Relaxed surfaces of Ag4SiO4 (P42/n)

Miller indices refer to the conventional cell with roughly a = 7.4 Å, c = 4.7 Å. A slab's termination, or an adsorbate's site, needn't be the most stable one. Unless it was free, the lattice is the bulk crystal's, which may come from another functional.

A (111) slab (32 Ag, 32 O and 8 Si atoms), relaxed in PBEsol:
72
Lattice="8.7335 0 0 2.4742 8.3757 0 0 0 28.6875" pbc="T T F"
O 4.258 1.573 7.331
O 1.603 1.974 7.837
Ag 6.768 8.017 7.875
O 3.233 4.029 7.982
Si 3.168 2.384 8.218
Ag 4.945 5.095 8.216
O 6.796 6.005 8.335
Ag 1.357 0.152 8.822
Ag 8.783 2.829 8.979
Ag 1.83 5.042 9.134
Ag 6.317 0.139 9.73
Si 7.365 5.577 9.827
O 3.485 2.12 9.855
O 8.939 6.09 9.928
O 7.316 3.943 10.041
Ag 5.499 2.834 10.129
Ag 3.69 0.14 10.697
O 3.624 7.687 10.711
O 6.446 6.356 10.959
Ag 3.865 5.701 11.238
O 9.191 1.867 11.402
O 9.946 8.207 11.632
Ag 2.182 3.093 11.677
Si 0.31 0.266 11.765
O 4.185 3.827 12.041
Ag 9.621 5.767 11.967
Ag 5.903 0.824 12.586
Ag 7.896 3.069 12.562
Ag 6.814 6.464 13.016
O 0.926 0.012 13.275
Ag 2.893 0.789 13.51
Si 4.763 3.556 13.553
O 6.355 3.98 13.656
O 4.624 1.941 13.854
O 9.933 5.887 14.06
Ag 3.762 6.499 14.128
Ag 1.334 3.836 14.56
O 3.896 4.448 14.628
O 6.732 0.018 14.834
O 7.474 6.355 15.031
Si 9.066 6.779 15.135
Ag 8.462 1.17 15.177
O 1.695 1.948 15.413
Ag 7.015 3.871 15.672
Ag 5.452 1.135 16.101
Ag 5.934 7.266 16.125
O 9.645 6.508 16.647
Ag 4.208 4.568 16.721
Si 2.312 1.693 16.922
Ag 2.914 7.243 17.011
O 3.883 2.128 17.056
O 2.164 0.093 17.285
Ag 9.964 4.634 17.449
O 7.384 3.979 17.728
Ag 7.666 1.82 17.99
O 1.472 2.648 17.976
O 6.513 6.392 18.647
Ag 8.33 7.501 18.558
O 4.891 4.246 18.759
O 10.345 8.215 18.833
Si 6.465 4.758 18.86
Ag 5.038 1.82 18.957
Ag 3.266 5.293 19.553
Ag 5.046 7.506 19.709
Ag 1.265 1.807 19.865
O 7.034 4.331 20.353
Ag 8.884 5.24 20.471
Si 10.661 7.951 20.47
O 1.863 6.306 20.706
Ag 7.061 2.318 20.812
O 3.493 8.361 20.85
O 7.098 0.386 21.356

A (110) slab (24 Ag, 24 O and 6 Si atoms), relaxed in PBEsol:
54
Lattice="4.6485 0 0 0 10.4562 0 0 0 29.4405" pbc="T T F"
Ag 0.927 1.239 7.762
Ag 3.722 6.467 7.762
O 0.308 4.675 8.151
O 4.341 9.903 8.151
Ag 3.761 3.071 8.566
Ag 0.887 8.3 8.566
O 2.702 1.349 8.97
O 1.946 6.577 8.97
Si 3.548 0.03 9.466
Si 1.101 5.259 9.466
O 2.08 4.056 10.027
O 2.568 9.284 10.027
O 4.511 0.501 10.732
Ag 1.007 2.303 10.705
O 0.138 5.729 10.732
Ag 3.641 7.532 10.705
Ag 3.233 4.077 11.793
Ag 1.416 9.305 11.793
Ag 3.337 1.114 12.404
Ag 1.312 6.342 12.404
O 4.379 4.631 13.5
O 0.27 9.859 13.5
Ag 0.959 2.927 13.594
Ag 3.69 8.155 13.594
O 2.125 1.227 14.125
O 2.524 6.455 14.125
Si 1.199 0 14.72
Si 3.45 5.228 14.72
O 2.524 4.001 15.316
O 2.125 9.229 15.316
Ag 3.69 2.301 15.847
Ag 0.959 7.529 15.847
O 0.27 0.598 15.94
O 4.379 5.826 15.94
Ag 1.312 4.114 17.037
Ag 3.337 9.342 17.037
Ag 1.416 1.152 17.648
Ag 3.233 6.38 17.648
Ag 3.641 2.925 18.735
O 0.138 4.727 18.708
Ag 1.007 8.153 18.735
O 4.511 9.955 18.708
O 2.568 1.173 19.414
O 2.08 6.401 19.414
Si 1.101 5.198 19.974
Si 3.548 10.426 19.974
O 1.946 3.879 20.47
O 2.702 9.107 20.47
Ag 0.887 2.157 20.874
Ag 3.761 7.385 20.874
O 4.341 0.553 21.289
O 0.308 5.781 21.289
Ag 3.722 3.989 21.679
Ag 0.927 9.217 21.679

A (221) slab (40 Ag, 40 O and 10 Si atoms), relaxed in PBEsol:
90
Lattice="10.4562 0 0 5.2281 10.6662 0 0 0 26.5361" pbc="T T F"
O 5.707 10.53 7.215
O 14.429 8.386 7.527
Ag 12.7 9.38 7.741
O 11.032 10.453 7.798
Ag 2.238 0.765 7.914
Ag 9.837 1.471 7.976
Si 5.203 9.241 8.124
O 6.524 8.221 8.27
O 4.019 1.633 8.533
Si 5.168 0.587 9.046
Ag 6.079 6.468 9.213
O 9.127 2.946 9.262
Ag 3.415 3.579 9.279
Ag 8.134 9.025 9.276
Ag 7.23 3.735 9.629
O 10.803 4.943 9.697
Ag 8.826 6.122 9.735
O 15.268 9.839 9.653
O 6.325 1.404 9.947
Ag 8.206 0.285 10.072
O 5.373 4.677 10.06
Ag 11.746 8.624 10.144
O 9.718 10.098 10.07
O 1.186 2.391 10.153
Si 10.369 3.455 10.228
Ag 12.504 5.641 10.592
Ag 4.068 8.161 10.742
Ag 1.123 0.373 11.019
Si 4.962 5.062 11.636
O 3.8 6.228 11.566
Ag 2.65 2.675 11.75
O 9.869 3.487 11.816
O 9.199 6.684 11.884
Ag 7.536 7.953 11.893
Ag 6.298 1.854 12.015
O 5.9 9.207 12.15
Ag 9.283 10.577 12.067
O 10.966 8.637 12.239
Ag 8.085 4.498 12.261
O 4.373 3.75 12.425
O 6.304 5.623 12.4
Ag 9.429 1.637 12.651
Ag 12.745 9.64 12.716
O 11.642 6.156 12.949
Si 10.388 7.233 12.861
O 14.498 10.467 13.587
Si 5.297 9.39 13.675
Ag 13.395 6.983 13.821
Ag 11.483 4.32 13.885
O 4.152 0.334 14.136
O 6.083 2.207 14.112
Ag 2.371 1.458 14.275
O 4.719 7.986 14.297
O 9.784 7.416 14.386
Ag 4.158 4.103 14.521
Ag 6.402 6.046 14.469
Ag 8.148 8.67 14.643
O 11.043 2.47 14.721
O 6.486 9.939 14.652
Ag 7.806 3.282 14.786
Si 5.495 0.895 14.9
O 11.884 10.395 14.97
Ag 9.333 5.584 15.517
Ag 11.617 8.462 15.794
Ag 8.408 0.316 15.945
Si 10.543 2.502 16.308
O 9.27 3.565 16.383
Ag 3.938 7.999 16.392
O 5.084 1.28 16.476
Ag 12.706 5.672 16.464
O 5.966 6.525 16.466
O 4.131 4.552 16.59
O 10.109 1.014 16.839
Ag 6.859 10.501 16.801
Ag 3.226 2.222 16.907
O 10.873 6.784 16.883
Ag 7.041 2.378 17.257
O 11.786 3.01 17.274
Ag 7.55 7.598 17.26
Ag 9.605 10.155 17.323
Si 5.289 5.37 17.49
O 6.437 4.323 18.003
O 9.16 8.402 18.266
Si 10.482 7.382 18.412
Ag 11.075 4.485 18.56
Ag 8.218 5.192 18.622
O 4.652 6.17 18.738
Ag 13.441 7.243 18.795
O 11.712 8.237 19.009
O 9.977 6.094 19.321

A (101) slab (24 Ag, 24 O and 6 Si atoms), relaxed in PBEsol:
54
Lattice="7.3937 0 0 0 8.7335 0 0 0 25.6969" pbc="T T F"
O 1.099 2.042 7.443
Ag 0.243 3.84 7.684
Ag 4.299 0.325 7.797
O 6.85 5.722 7.888
Ag 5.121 2.85 8.445
O 4.315 4.987 8.352
Ag 0.937 7.046 8.459
O 2.219 8.649 8.674
Si 1.717 1.507 8.833
Si 5.564 5.861 8.929
O 5.118 7.434 9.075
O 3.079 2.34 9.277
Ag 6.397 0.276 9.594
Ag 2.781 4.88 9.752
O 0.625 1.537 10.088
O 6.086 5.311 10.416
Ag 6.928 3.331 10.485
Ag 3.061 7.841 10.531
Ag 4.151 1.892 11.057
O 1.481 4.571 11.363
Ag 0.605 6.526 11.507
O 6.825 8.246 11.885
Ag 4.752 4.985 12.004
O 4.226 7.48 12.278
Ag 1.064 0.806 12.399
O 2.368 2.422 12.807
Si 5.489 8.369 12.843
O 5.025 1.215 12.89
Si 1.905 4.002 12.854
Ag 6.329 2.831 13.298
O 3.167 4.891 13.419
Ag 2.642 7.386 13.693
O 0.569 4.125 13.812
Ag 6.789 5.845 14.19
O 5.912 7.8 14.334
Ag 3.243 1.746 14.64
Ag 0.466 0.307 15.212
Ag 4.333 4.53 15.166
O 1.308 7.06 15.281
O 6.769 2.1 15.609
Ag 4.613 7.491 15.945
Ag 0.997 3.361 16.103
O 4.314 1.297 16.42
O 2.275 4.937 16.622
Si 1.829 6.51 16.768
Si 5.677 2.131 16.864
O 5.174 3.722 17.023
Ag 6.456 5.325 17.238
Ag 2.273 0.787 17.252
O 3.078 7.384 17.345
O 0.544 6.649 17.809
Ag 3.095 3.313 17.9
Ag 7.15 8.531 18.013
O 6.295 1.596 18.254
